Relaxed structures: P6422 TaSi2(10-10) on R3m Ga3PO7(11-20)

3 cells of TaSi2(10-10) on 3 of Ga3PO7(11-20), with [0001] along [0001]; the film is strained by +2.8% and −4.5% in the plane and +0.3% along its normal. The learned potential PET-MAD placed the film on the substrate, for up to three pairs of terminations. DFT then relaxed up to 6 Å on each side of the interface, with the rest of the substrate held and the rest of the film rigid, and the same atoms of each slab alone.

The interface (45 Ga, 105 O, 15 P, 54 Si and 27 Ta atoms), relaxed in r2SCAN+rVV10:
246
Lattice="2.9771 6.041 0 -12.2581 6.041 0 0 0 44.8" pbc="T T F"
O -6.912 5.592 6.593
O -1.834 5.592 6.593
O -9.013 11.633 6.593
O -2.55 2.172 6.913
O -9.729 8.213 6.913
O -4.651 8.213 6.913
Ga -0.999 0.81 7.069
Ga -8.178 6.851 7.069
Ga -3.1 6.851 7.069
O -4.5 3.773 7.36
O 0.578 3.773 7.36
O -6.602 9.814 7.36
P -3.646 2.618 7.922
Ga -5.679 5.201 7.922
Ga -0.601 5.201 7.922
P -10.825 8.659 7.922
P -5.747 8.659 7.922
Ga -7.78 11.242 7.922
O 0.347 1.507 8.215
O -6.832 7.548 8.215
O -1.754 7.548 8.215
O -9.196 6.177 8.436
O -4.117 6.177 8.436
O 0.961 6.177 8.436
O -3.069 2.864 9.316
O -10.249 8.905 9.316
O -5.17 8.905 9.316
O -6.615 5.067 9.606
O -1.537 5.067 9.606
O -8.716 11.108 9.606
Ga -7.94 6.41 9.827
Ga -2.862 6.41 9.827
Ga 2.216 6.41 9.827
Ga -6.938 3.46 10.593
Ga -1.86 3.46 10.593
Ga -9.039 9.501 10.593
O -0.625 2.02 10.687
O -7.805 8.061 10.687
O -2.726 8.061 10.687
O -9.081 5.498 10.954
O -4.002 5.498 10.954
O 1.076 5.498 10.954
Ga -4.533 2.241 12.159
Ga 0.545 2.241 12.159
O -2.912 3.157 12.159
O -5.603 4.089 12.159
O -0.524 4.089 12.159
P -9.985 5.502 12.159
P -4.906 5.502 12.159
P 0.172 5.502 12.159
O -11.116 6.506 12.159
O -6.038 6.506 12.159
O -0.959 6.506 12.159
Ga -6.634 8.282 12.159
O -10.092 9.198 12.159
O -5.013 9.198 12.159
O -7.704 10.13 12.159
O -9.153 5.539 13.423
O -4.075 5.539 13.423
O 1.004 5.539 13.423
O -0.585 2.01 13.657
Ga -6.923 3.419 13.698
Ga -1.845 3.419 13.698
O -7.764 8.051 13.657
O -2.686 8.051 13.657
Ga -9.024 9.46 13.698
Ga -0.794 0.398 14.566
O -6.714 5.03 14.606
O -1.635 5.03 14.606
Ga -7.974 6.439 14.566
Ga -2.895 6.439 14.566
O -8.815 11.071 14.606
O -3.024 2.518 14.841
O -10.204 8.559 14.841
O -5.126 8.559 14.841
O 0.526 1.068 16.104
P -3.856 2.481 16.104
P 1.223 2.481 16.104
O -4.987 3.486 16.104
O 0.091 3.486 16.104
Ga -10.662 5.261 16.104
Ga -5.584 5.261 16.104
Ga -0.505 5.261 16.104
O -9.041 6.177 16.104
O -3.963 6.177 16.104
O 1.116 6.177 16.104
O -6.653 7.109 16.104
O -1.575 7.109 16.104
P -5.957 8.522 16.104
O -7.088 9.527 16.104
O -3.024 2.518 17.368
O -10.204 8.559 17.368
O -5.126 8.559 17.368
Ga -0.794 0.398 17.643
O -6.714 5.03 17.602
O -1.635 5.03 17.602
Ga -7.974 6.439 17.643
Ga -2.895 6.439 17.643
O -8.815 11.071 17.602
Ga -6.923 3.419 18.511
Ga -1.845 3.419 18.511
Ga -9.024 9.46 18.511
O -0.585 2.01 18.551
O -7.764 8.051 18.551
O -2.686 8.051 18.551
O -9.153 5.539 18.786
O -4.075 5.539 18.786
O 1.004 5.539 18.786
Ga -4.533 2.241 20.049
Ga 0.545 2.241 20.049
O -2.912 3.157 20.049
O -5.603 4.089 20.049
O -0.524 4.089 20.049
P -9.985 5.502 20.049
P -4.906 5.502 20.049
P 0.172 5.502 20.049
O -11.116 6.506 20.049
O -6.038 6.506 20.049
O -0.959 6.506 20.049
Ga -6.634 8.282 20.049
O -10.092 9.198 20.049
O -5.013 9.198 20.049
O -7.704 10.13 20.049
O -9.126 5.539 21.288
O 1.028 5.532 21.294
O -4.045 5.572 21.311
O -0.53 2.021 21.544
O -2.68 8.051 21.546
Ga -1.815 3.42 21.567
O -7.795 8.071 21.56
Ga -3.971 9.418 21.613
Ga -9.072 9.459 21.609
Ga -0.77 0.399 22.404
O -6.659 5.028 22.369
Ga -7.932 6.416 22.426
Ga -2.794 6.465 22.484
O -8.772 11.073 22.494
O -1.603 4.984 22.591
O -2.847 2.353 22.651
O -10.433 8.872 22.807
O -4.975 8.772 23.074
Ga -5.439 5.244 23.747
O -4.705 3.543 23.835
O -6.595 7.051 23.847
O -9.055 5.99 23.873
O 1.16 6.007 23.91
O -3.886 6.244 23.95
O 0.453 1.129 24.01
P -3.619 2.497 23.968
Ga -7.688 11.142 24.012
P 1.188 2.525 24.144
Ga -0.539 5.338 24.095
O -1.395 7.165 24.053
P -5.981 8.445 24.156
O -7.172 9.383 24.185
O 0.083 3.517 24.586
O -2.646 2.74 25.123
O -10.032 8.38 25.227
O -6.511 5.002 25.284
Ga -0.811 0.405 25.385
Ga -8.08 6.061 25.503
O -8.842 11.023 25.517
O -5.317 8.374 25.557
O -1.454 5.333 25.788
Ga -3.288 6.303 25.809
Ta -1.4 3.342 26.796
Ta -5.482 5.277 26.928
Ta -9.325 7.796 27.04
Si -8.919 10.364 27.139
Si -5.219 2.826 27.334
Si -5.333 8.001 27.308
Si -9.299 5.21 27.545
Si -1.164 5.785 27.542
Si -1.193 0.914 27.583
Si 0.669 2.384 28.096
Si -3.327 4.348 28.07
Si -7.288 6.572 28.189
Ta 0.867 4.892 28.824
Ta -3.255 6.951 28.78
Ta -3.182 1.86 28.879
Ta -7.292 3.914 28.863
Ta -11.314 6.023 28.945
Ta -7.302 9.058 28.852
Si -1.189 3.426 29.633
Si -5.261 5.449 29.653
Si -9.316 7.566 29.704
Si -5.275 2.927 30.239
Si -1.171 0.918 30.307
Si -9.325 5.004 30.308
Si -1.163 5.897 30.271
Si -5.242 7.941 30.255
Si -9.321 10.005 30.274
Ta -3.222 4.435 30.937
Ta 0.872 2.448 30.962
Ta -7.286 6.489 30.972
Si -3.157 1.897 31.566
Si -7.232 3.922 31.551
Si 0.819 4.969 31.562
Si -11.308 5.962 31.603
Si -3.256 6.991 31.55
Si -7.347 9.026 31.57
Si -1.17 3.439 32.276
Si -5.241 5.452 32.278
Si -9.332 7.481 32.297
Ta -1.145 0.908 33.014
Ta -5.231 2.922 33.014
Ta -9.317 4.936 33.014
Ta -1.183 5.979 33.011
Ta -5.269 7.993 33.011
Ta -9.355 10.007 33.011
Si 0.88 2.439 33.759
Si -3.206 4.452 33.759
Si -7.292 6.466 33.759
Si -3.2 1.963 34.399
Si -7.286 3.977 34.399
Si 0.873 4.924 34.401
Si -11.372 5.991 34.399
Si -3.213 6.937 34.401
Si -7.299 8.951 34.401
Ta -1.163 3.442 35.035
Ta -5.249 5.456 35.035
Ta -9.335 7.469 35.035
Si -1.079 0.881 35.678
Si -5.165 2.894 35.678
Si -9.251 4.908 35.678
Si -1.253 6.003 35.681
Si -5.339 8.017 35.681
Si -9.425 10.03 35.681
Si 0.878 2.436 36.442
Si -3.208 4.45 36.442
Si -7.294 6.464 36.442
Ta -3.134 1.897 37.101
Ta -7.22 3.91 37.101
Ta 0.804 4.987 37.103
Ta -11.306 5.924 37.101
Ta -3.283 7 37.103
Ta -7.369 9.014 37.103
Si -1.169 3.442 37.78
Si -5.255 5.456 37.78
Si -9.341 7.47 37.78
Si -0.921 1.042 38.292
Si -5.007 3.056 38.292
Si -9.093 5.069 38.292
Si -1.412 5.839 38.289
Si -5.498 7.853 38.289
Si -9.584 9.866 38.289

The strained slab of P6422 TaSi2(10-10) alone (54 Si and 27 Ta atoms), relaxed in r2SCAN+rVV10:
81
Lattice="2.9771 6.041 0 -12.2581 6.041 0 0 0 25.6" pbc="T T F"
Ta -1.099 3.444 7.147
Ta -5.184 5.458 7.147
Ta -9.269 7.473 7.147
Si -1.085 0.997 7.516
Si -5.173 3.011 7.516
Si -9.255 5.027 7.518
Si -1.114 5.889 7.519
Si -5.2 7.903 7.518
Si -9.287 9.918 7.518
Si 0.944 2.436 8.24
Si -3.142 4.449 8.241
Si -7.228 6.463 8.241
Ta -3.12 1.926 8.951
Ta -7.207 3.939 8.952
Ta 0.921 4.96 8.952
Ta -11.292 5.953 8.952
Ta -3.164 6.974 8.951
Ta -7.251 8.988 8.951
Si -1.099 3.443 9.763
Si -5.186 5.457 9.763
Si -9.272 7.471 9.763
Si -1.108 0.953 10.359
Si -5.194 2.967 10.359
Si -9.28 4.98 10.359
Si -1.091 5.934 10.36
Si -5.177 7.947 10.359
Si -9.263 9.961 10.359
Ta 0.944 2.437 11.063
Ta -3.142 4.45 11.063
Ta -7.228 6.464 11.063
Si -3.092 1.901 11.671
Si -7.178 3.914 11.671
Si 0.893 4.986 11.671
Si -11.264 5.928 11.671
Si -3.193 7 11.671
Si -7.279 9.013 11.671
Si -1.099 3.443 12.39
Si -5.186 5.456 12.39
Si -9.272 7.47 12.39
Ta -1.081 0.908 13.119
Ta -5.167 2.921 13.119
Ta -9.253 4.935 13.119
Ta -1.119 5.979 13.116
Ta -5.205 7.992 13.116
Ta -9.291 10.006 13.116
Si 0.944 2.438 13.865
Si -3.142 4.452 13.865
Si -7.228 6.465 13.865
Si -3.136 1.962 14.505
Si -7.223 3.976 14.505
Si 0.937 4.923 14.506
Si -11.309 5.99 14.505
Si -3.149 6.937 14.506
Si -7.235 8.95 14.506
Ta -1.099 3.441 15.14
Ta -5.185 5.455 15.14
Ta -9.271 7.468 15.14
Si -1.015 0.88 15.784
Si -5.101 2.894 15.784
Si -9.187 4.907 15.784
Si -1.189 6.002 15.786
Si -5.275 8.016 15.786
Si -9.361 10.03 15.786
Si 0.942 2.436 16.548
Si -3.145 4.449 16.548
Si -7.231 6.463 16.548
Ta -3.07 1.896 17.207
Ta -7.156 3.91 17.207
Ta 0.867 4.986 17.209
Ta -11.242 5.923 17.207
Ta -3.219 7 17.209
Ta -7.305 9.013 17.209
Si -1.105 3.442 17.886
Si -5.191 5.455 17.886
Si -9.277 7.469 17.886
Si -0.857 1.041 18.397
Si -4.943 3.055 18.397
Si -9.029 5.069 18.397
Si -1.348 5.838 18.395
Si -5.434 7.852 18.395
Si -9.52 9.865 18.395

The interface (45 Ga, 105 O, 15 P, 54 Si and 27 Ta atoms), relaxed in r2SCAN+rVV10:
246
Lattice="2.9771 6.041 0 -12.2581 6.041 0 0 0 46.08" pbc="T T F"
O -6.215 5.158 7.061
O -1.137 5.158 7.061
O -8.316 11.199 7.061
O -3.241 2.683 7.405
O -10.421 8.724 7.405
O -5.342 8.724 7.405
Ga -6.81 3.605 7.466
Ga -1.731 3.605 7.466
Ga -8.911 9.646 7.466
O -5.353 3.301 8.655
O -0.274 3.301 8.655
O -7.454 9.342 8.655
P -4.025 2.513 8.756
P 1.054 2.513 8.756
Ga -10.577 5.542 8.757
Ga -5.498 5.542 8.757
Ga -0.42 5.542 8.757
O -8.943 6.174 8.782
O -3.864 6.174 8.782
O 1.214 6.174 8.782
P -6.126 8.554 8.756
O -11.637 7.12 8.882
O -6.559 7.12 8.882
O -1.481 7.12 8.882
O -3.169 2.976 9.898
O -10.349 9.017 9.898
O -5.271 9.017 9.898
O -6.618 5.052 10.248
O -1.54 5.052 10.248
O -8.719 11.093 10.248
Ga -7.96 6.404 10.271
Ga -2.882 6.404 10.271
Ga 2.196 6.404 10.271
O -0.617 2.017 11.205
Ga -6.904 3.471 11.183
Ga -1.825 3.471 11.183
O -7.797 8.058 11.205
O -2.719 8.058 11.205
Ga -9.005 9.512 11.183
O -9.111 5.531 11.478
O -4.033 5.531 11.478
O 1.045 5.531 11.478
Ga -4.533 2.241 12.707
Ga 0.545 2.241 12.707
O -2.912 3.157 12.707
O -5.603 4.089 12.707
O -0.524 4.089 12.707
P -9.985 5.502 12.707
P -4.906 5.502 12.707
P 0.172 5.502 12.707
O -11.116 6.506 12.707
O -6.038 6.506 12.707
O -0.959 6.506 12.707
Ga -6.634 8.282 12.707
O -10.092 9.198 12.707
O -5.013 9.198 12.707
O -7.704 10.13 12.707
O -9.153 5.539 13.971
O -4.075 5.539 13.971
O 1.004 5.539 13.971
O -0.585 2.01 14.205
Ga -6.923 3.419 14.245
Ga -1.845 3.419 14.245
O -7.764 8.051 14.205
O -2.686 8.051 14.205
Ga -9.024 9.46 14.245
Ga -0.794 0.398 15.114
Ga -7.974 6.439 15.114
Ga -2.895 6.439 15.114
O -6.714 5.03 15.154
O -1.635 5.03 15.154
O -8.815 11.071 15.154
O -3.024 2.518 15.389
O -10.204 8.559 15.389
O -5.126 8.559 15.389
O 0.526 1.068 16.652
P -3.856 2.481 16.652
P 1.223 2.481 16.652
O -4.987 3.486 16.652
O 0.091 3.486 16.652
Ga -10.662 5.261 16.652
Ga -5.584 5.261 16.652
Ga -0.505 5.261 16.652
O -9.041 6.177 16.652
O -3.963 6.177 16.652
O 1.116 6.177 16.652
O -6.653 7.109 16.652
O -1.575 7.109 16.652
P -5.957 8.522 16.652
O -7.088 9.527 16.652
O -3.024 2.518 17.916
O -10.204 8.559 17.916
O -5.126 8.559 17.916
Ga -0.794 0.398 18.19
O -6.714 5.03 18.15
O -1.635 5.03 18.15
Ga -7.974 6.439 18.19
Ga -2.895 6.439 18.19
O -8.815 11.071 18.15
O -0.585 2.01 19.099
Ga -6.923 3.419 19.059
Ga -1.845 3.419 19.059
O -7.764 8.051 19.099
O -2.686 8.051 19.099
Ga -9.024 9.46 19.059
O -9.153 5.539 19.334
O -4.075 5.539 19.334
O 1.004 5.539 19.334
Ga -4.533 2.241 20.597
Ga 0.545 2.241 20.597
O -2.912 3.157 20.597
O -5.603 4.089 20.597
O -0.524 4.089 20.597
P -9.985 5.502 20.597
P -4.906 5.502 20.597
P 0.172 5.502 20.597
O -11.116 6.506 20.597
O -6.038 6.506 20.597
O -0.959 6.506 20.597
Ga -6.634 8.282 20.597
O -10.092 9.198 20.597
O -5.013 9.198 20.597
O -7.704 10.13 20.597
O 1.035 5.525 21.844
O -4.099 5.526 21.864
O -9.152 5.563 21.873
O -2.717 8.023 22.044
O -0.603 1.991 22.103
Ga -6.878 3.438 22.103
Ga -1.817 3.45 22.09
O -7.796 8.061 22.134
Ga -9.035 9.502 22.147
O -1.652 5.072 22.947
O -3.279 2.837 23.08
O -6.797 5.006 23.143
Ga -2.991 6.447 23.067
Ga 2.189 6.42 23.075
Ga -8.013 6.451 23.088
O -8.76 11.088 23.088
O -4.958 8.433 23.245
O -10.37 8.826 23.318
Ga -0.49 5.492 24.308
P -3.986 2.531 24.355
O -1.545 7.148 24.361
P -5.871 8.497 24.433
O -6.862 9.613 24.407
P 1.041 2.533 24.537
O -0.326 3.32 24.498
O -5.318 3.352 24.543
Ga -5.556 5.346 24.533
O 1.12 6.186 24.515
O -6.596 7.124 24.53
Ga -10.64 5.325 24.601
O -3.949 6.064 24.569
O -11.621 7.104 24.627
O -9.02 6.278 24.699
O -3.156 2.803 25.592
O -5.015 8.562 25.781
O -10.57 9.083 25.823
O -1.41 5.154 25.929
Ga -1.427 3.205 26.078
O -8.428 10.779 26.179
Ga -3.094 8.951 26.331
O -6.069 4.862 26.425
Ga -8.283 7.031 26.384
Ta -9.61 9.989 27.328
Ta -5.83 7.95 27.625
Ta -1.752 5.682 27.73
Si -5.96 5.351 28.083
Si -1.883 8.147 28.266
Si -1.656 3.224 28.411
Si 2.276 6.18 28.442
Si -9.851 7.486 28.357
Si -5.887 10.312 28.374
Si -3.88 6.749 28.803
Si 0.349 4.724 28.852
Si -7.853 8.863 28.927
Ta -3.801 4.227 29.646
Ta 0.342 2.217 29.74
Ta -7.88 6.311 29.696
Ta 0.234 7.236 29.71
Ta -3.808 9.326 29.727
Ta -7.896 11.343 29.799
Si -5.838 7.8 30.429
Si -1.786 5.743 30.493
Si -9.928 9.829 30.46
Si -1.763 3.253 31.127
Si -5.864 5.312 31.085
Si 2.326 6.25 31.121
Si -9.913 7.339 31.129
Si -1.775 8.255 31.109
Si -5.824 10.294 31.111
Ta 0.281 4.771 31.786
Ta -3.82 6.779 31.772
Ta -7.878 8.815 31.77
Si 0.344 2.225 32.413
Si -3.759 4.232 32.383
Si -7.832 6.259 32.411
Si 0.217 7.305 32.414
Si -3.856 9.332 32.407
Si -7.941 11.352 32.43
Si -1.772 5.774 33.103
Si -5.849 7.792 33.106
Si -9.929 9.806 33.101
Ta -1.745 3.242 33.855
Ta -5.831 5.256 33.855
Ta 2.303 6.3 33.852
Ta -9.917 7.27 33.855
Ta -1.783 8.313 33.852
Ta -5.869 10.327 33.852
Si 0.28 4.773 34.6
Si -3.806 6.786 34.6
Si -7.892 8.8 34.6
Si 0.286 2.284 35.24
Si -3.8 4.297 35.24
Si -7.886 6.311 35.24
Si 0.273 7.258 35.242
Si -3.813 9.271 35.242
Si -7.899 11.285 35.242
Ta -1.763 5.776 35.876
Ta -5.849 7.79 35.876
Ta -9.935 9.803 35.876
Si -1.679 3.215 36.519
Si -5.765 5.229 36.519
Si 2.233 6.323 36.522
Si -9.851 7.242 36.519
Si -1.853 8.337 36.522
Si -5.939 10.351 36.522
Si 0.278 4.77 37.283
Si -3.808 6.784 37.283
Si -7.894 8.798 37.283
Ta 0.353 2.217 37.942
Ta -3.734 4.231 37.942
Ta -7.82 6.244 37.942
Ta 0.203 7.321 37.944
Ta -3.883 9.334 37.944
Ta -7.969 11.348 37.944
Si -1.769 5.777 38.621
Si -5.855 7.79 38.621
Si -9.941 9.804 38.621
Si -1.521 3.376 39.133
Si -5.607 5.39 39.133
Si 2.074 6.159 39.13
Si -9.693 7.403 39.133
Si -2.012 8.173 39.13
Si -6.098 10.187 39.13

The interface (45 Ga, 105 O, 15 P, 54 Si and 27 Ta atoms), relaxed in r2SCAN+rVV10:
246
Lattice="2.9771 6.041 0 -12.2581 6.041 0 0 0 44.8" pbc="T T F"
O -6.912 5.592 6.522
O -1.834 5.592 6.522
O -9.013 11.633 6.522
O -2.55 2.172 6.842
O -9.729 8.213 6.842
O -4.651 8.213 6.842
Ga -0.999 0.81 6.998
Ga -8.178 6.851 6.998
Ga -3.1 6.851 6.998
O -4.5 3.773 7.289
O 0.578 3.773 7.289
O -6.602 9.814 7.289
P -3.646 2.618 7.851
Ga -5.679 5.201 7.851
Ga -0.601 5.201 7.851
P -10.825 8.659 7.851
P -5.747 8.659 7.851
Ga -7.78 11.242 7.851
O 0.347 1.507 8.144
O -6.832 7.548 8.144
O -1.754 7.548 8.144
O -9.196 6.177 8.365
O -4.117 6.177 8.365
O 0.961 6.177 8.365
O -3.069 2.864 9.245
O -10.249 8.905 9.245
O -5.17 8.905 9.245
O -6.615 5.067 9.535
O -1.537 5.067 9.535
O -8.716 11.108 9.535
Ga -7.94 6.41 9.756
Ga -2.862 6.41 9.756
Ga 2.216 6.41 9.756
Ga -6.938 3.46 10.522
Ga -1.86 3.46 10.522
Ga -9.039 9.501 10.522
O -0.625 2.02 10.616
O -7.805 8.061 10.616
O -2.726 8.061 10.616
O -9.081 5.498 10.883
O -4.002 5.498 10.883
O 1.076 5.498 10.883
Ga -4.533 2.241 12.088
Ga 0.545 2.241 12.088
O -2.912 3.157 12.088
O -5.603 4.089 12.088
O -0.524 4.089 12.088
P -9.985 5.502 12.088
P -4.906 5.502 12.088
P 0.172 5.502 12.088
O -11.116 6.506 12.088
O -6.038 6.506 12.088
O -0.959 6.506 12.088
Ga -6.634 8.282 12.088
O -10.092 9.198 12.088
O -5.013 9.198 12.088
O -7.704 10.13 12.088
O -9.153 5.539 13.352
O -4.075 5.539 13.352
O 1.004 5.539 13.352
O -0.585 2.01 13.586
Ga -6.923 3.419 13.627
Ga -1.845 3.419 13.627
O -7.764 8.051 13.586
O -2.686 8.051 13.586
Ga -9.024 9.46 13.627
Ga -0.794 0.398 14.495
O -6.714 5.03 14.535
O -1.635 5.03 14.535
Ga -7.974 6.439 14.495
Ga -2.895 6.439 14.495
O -8.815 11.071 14.535
O -3.024 2.518 14.77
O -10.204 8.559 14.77
O -5.126 8.559 14.77
O 0.526 1.068 16.033
P -3.856 2.481 16.033
P 1.223 2.481 16.033
O -4.987 3.486 16.033
O 0.091 3.486 16.033
Ga -10.662 5.261 16.033
Ga -5.584 5.261 16.033
Ga -0.505 5.261 16.033
O -9.041 6.177 16.033
O -3.963 6.177 16.033
O 1.116 6.177 16.033
O -6.653 7.109 16.033
O -1.575 7.109 16.033
P -5.957 8.522 16.033
O -7.088 9.527 16.033
O -3.024 2.518 17.297
O -10.204 8.559 17.297
O -5.126 8.559 17.297
O -6.714 5.03 17.532
O -1.635 5.03 17.532
O -8.815 11.071 17.532
Ga -0.794 0.398 17.572
Ga -7.974 6.439 17.572
Ga -2.895 6.439 17.572
Ga -6.923 3.419 18.44
Ga -1.845 3.419 18.44
Ga -9.024 9.46 18.44
O -0.585 2.01 18.48
O -7.764 8.051 18.48
O -2.686 8.051 18.48
O -9.153 5.539 18.715
O -4.075 5.539 18.715
O 1.004 5.539 18.715
Ga -4.533 2.241 19.978
Ga 0.545 2.241 19.978
O -2.912 3.157 19.978
O -5.603 4.089 19.978
O -0.524 4.089 19.978
P -9.985 5.502 19.978
P -4.906 5.502 19.978
P 0.172 5.502 19.978
O -11.116 6.506 19.978
O -6.038 6.506 19.978
O -0.959 6.506 19.978
Ga -6.634 8.282 19.978
O -10.092 9.198 19.978
O -5.013 9.198 19.978
O -7.704 10.13 19.978
O -9.127 5.533 21.236
O 1.016 5.538 21.239
O -4.096 5.547 21.253
O -0.563 1.984 21.446
Ga -6.895 3.423 21.479
Ga -1.812 3.411 21.531
O -7.798 8.055 21.476
O -2.652 8.081 21.469
Ga -9.076 9.456 21.558
Ga -7.894 6.413 22.331
Ga -0.772 0.395 22.394
O -1.711 5.052 22.399
Ga -2.921 6.48 22.365
O -8.754 11.096 22.393
O -6.668 4.979 22.46
O -5.039 8.5 22.607
O -2.82 2.403 22.754
O -10.242 8.799 22.915
O -0.331 3.446 23.725
Ga -10.571 5.239 23.834
O -1.614 7.106 23.79
P -3.743 2.366 23.948
Ga -5.457 5.2 23.896
Ga -0.583 5.292 23.898
O 1.166 5.92 23.871
O -8.972 6.151 23.864
O -3.924 6.206 23.924
O -6.557 7.087 23.852
P -5.868 8.501 23.87
O -6.98 9.513 23.872
O 0.469 1.123 23.958
P 0.921 2.608 23.955
O -4.718 3.505 24.007
O -4.954 8.616 25.1
O -2.985 2.133 25.276
Ga -7.839 6.435 25.327
O 1.419 3.007 25.368
O -6.507 5.007 25.446
O -8.572 11.086 25.383
Ga 1.989 6.017 25.539
Ga -2.932 6.638 25.55
O -0.977 5.67 25.742
Si -0.491 7.112 26.678
Si -4.829 8.766 26.848
Si 0.868 3.455 26.975
Si -5.986 4.478 27.038
Si -7.487 7.738 27.136
Si -8.443 11.032 27.078
Si -3.723 5.167 27.225
Si -1.244 2.296 27.613
Si -9.492 6.361 27.709
Ta 1.606 5.817 28.122
Ta -2.564 7.818 28.087
Ta -1.352 4.778 28.201
Ta -5.469 6.79 28.421
Ta -9.465 8.853 28.443
Ta -6.566 9.872 28.384
Si -3.476 3.248 28.918
Si -7.465 5.288 29.039
Si -11.555 7.324 28.954
Si -0.48 6.82 29.589
Si 0.696 3.8 29.707
Si -3.392 5.795 29.659
Si -4.507 8.886 29.686
Si -7.448 7.767 29.774
Si -8.635 10.916 29.767
Ta -1.384 2.298 30.303
Ta -5.438 4.287 30.409
Ta -9.544 6.331 30.411
Si -1.425 4.824 30.962
Si 1.644 5.821 31.007
Si -5.492 6.831 31.025
Si -2.409 7.799 30.969
Si -9.594 8.862 31.04
Si -6.495 9.817 31.02
Si -3.39 3.299 31.66
Si -7.49 5.32 31.692
Si -11.6 7.342 31.672
Ta 0.659 3.828 32.433
Ta -3.427 5.841 32.433
Ta -0.412 6.811 32.436
Ta -7.513 7.855 32.433
Ta -4.498 8.825 32.436
Ta -8.584 10.838 32.436
Si -1.365 2.301 33.186
Si -5.451 4.315 33.186
Si -9.537 6.328 33.186
Si -1.357 4.794 33.841
Si 1.605 5.845 33.838
Si -5.443 6.808 33.841
Si -2.481 7.858 33.838
Si -9.529 8.821 33.841
Si -6.567 9.872 33.838
Ta -3.408 3.304 34.463
Ta -7.494 5.318 34.463
Ta -11.58 7.331 34.463
Si 0.61 3.822 35.144
Si -3.476 5.835 35.144
Si -0.366 6.815 35.14
Si -7.562 7.849 35.144
Si -4.452 8.829 35.14
Si -8.538 10.843 35.14
Si -1.367 2.301 35.749
Si -5.453 4.315 35.749
Si -9.539 6.329 35.749
Ta -1.381 4.847 36.546
Ta 1.631 5.795 36.541
Ta -5.467 6.861 36.546
Ta -2.455 7.808 36.541
Ta -9.553 8.874 36.546
Ta -6.542 9.822 36.541
Si -3.408 3.304 37.25
Si -7.494 5.318 37.25
Si -11.58 7.332 37.25
Si 0.588 3.861 38.019
Si -3.498 5.875 38.019
Si -0.335 6.795 38.003
Si -7.584 7.889 38.019
Si -4.421 8.808 38.003
Si -8.507 10.822 38.003
Ta -1.359 2.304 38.349
Ta -5.445 4.318 38.349
Ta -9.531 6.332 38.349

The strained slab of P6422 TaSi2(10-10) alone (54 Si and 27 Ta atoms), relaxed in r2SCAN+rVV10:
81
Lattice="2.9771 6.041 0 -12.2581 6.041 0 0 0 25.6" pbc="T T F"
Si 0.695 3.566 7.115
Si -3.392 5.579 7.115
Si -0.344 7.107 7.116
Si -7.477 7.593 7.115
Si -4.43 9.121 7.116
Si -8.516 11.135 7.116
Si -1.313 2.316 7.692
Si -5.399 4.329 7.692
Si -9.485 6.343 7.692
Ta -1.292 4.83 8.34
Ta 1.643 5.843 8.339
Ta -5.378 6.843 8.34
Ta -2.444 7.857 8.34
Ta -9.464 8.857 8.34
Ta -6.53 9.87 8.339
Si -3.356 3.322 9.023
Si -7.442 5.336 9.023
Si -11.528 7.349 9.023
Si 0.744 3.786 9.727
Si -3.342 5.8 9.727
Si -0.393 6.887 9.727
Si -7.428 7.814 9.727
Si -4.479 8.9 9.727
Si -8.565 10.914 9.727
Ta -1.312 2.316 10.45
Ta -5.399 4.329 10.45
Ta -9.485 6.343 10.45
Si -1.368 4.854 11.038
Si 1.722 5.819 11.037
Si -5.454 6.868 11.038
Si -2.364 7.832 11.037
Si -9.54 8.881 11.038
Si -6.45 9.846 11.037
Si -3.355 3.322 11.734
Si -7.441 5.336 11.734
Si -11.527 7.349 11.735
Ta 0.712 3.844 12.482
Ta -3.374 5.858 12.482
Ta -0.359 6.828 12.485
Ta -7.46 7.871 12.482
Ta -4.444 8.841 12.485
Ta -8.531 10.855 12.485
Si -1.311 2.318 13.235
Si -5.397 4.331 13.235
Si -9.483 6.345 13.235
Si -1.303 4.81 13.891
Si 1.658 5.861 13.888
Si -5.389 6.824 13.891
Si -2.428 7.875 13.888
Si -9.475 8.838 13.891
Si -6.514 9.888 13.888
Ta -3.354 3.32 14.513
Ta -7.44 5.334 14.513
Ta -11.526 7.348 14.513
Si 0.663 3.838 15.194
Si -3.423 5.852 15.194
Si -0.312 6.832 15.19
Si -7.509 7.866 15.194
Si -4.399 8.846 15.19
Si -8.485 10.859 15.19
Si -1.313 2.318 15.798
Si -5.399 4.331 15.798
Si -9.486 6.345 15.798
Ta -1.327 4.863 16.595
Ta 1.684 5.811 16.59
Ta -5.413 6.877 16.595
Ta -2.402 7.825 16.59
Ta -9.499 8.891 16.595
Ta -6.488 9.838 16.59
Si -3.355 3.321 17.3
Si -7.441 5.334 17.3
Si -11.527 7.348 17.3
Si 0.642 3.878 18.068
Si -3.444 5.891 18.068
Si -0.281 6.811 18.053
Si -7.53 7.905 18.068
Si -4.367 8.825 18.053
Si -8.453 10.839 18.053
Ta -1.305 2.321 18.398
Ta -5.391 4.334 18.398
Ta -9.477 6.348 18.398
